Relaxed point defects in SmNi4Si (Cmmm)

Each is one defect in a periodic cell, named by the atoms that it adds and removes. Nearby atoms may have rearranged, and its site needn't be the most stable one. Unless it was free, the lattice is the bulk crystal's, which may come from another functional.

One interstitial C atom (CNi12Si3Sm3), relaxed in r2SCAN with the lattice free:
19
Lattice="-2.6903 -4.1182 -3.8831 -2.6902 4.1182 -3.8831 10.7306 0 3.9033" pbc="T T T"
Si -2.585 -0.031 -5.726
Ni 2.715 1.156 -3.931
Ni -2.476 -1.423 -3.808
Ni 2.46 -1.423 -3.805
Sm -0.008 -0.062 -3.806
Ni -0.008 2.834 -3.806
Sm 5.358 -0.151 -3.727
C 5.357 -2.338 -1.855
Ni 3.619 -2.117 -1.897
Si 2.569 -0.031 -1.887
Ni 4.006 1.892 -1.932
Ni 1.47 2.017 -1.928
Ni 1.204 -2.102 -1.802
Ni 6.708 1.892 -1.778
Ni -0.945 2.001 -1.833
Sm 5.356 -0.151 0.017
Ni 2.682 1.251 0.077
Ni 7.999 1.156 0.222
Si 8.047 -0.327 2.028
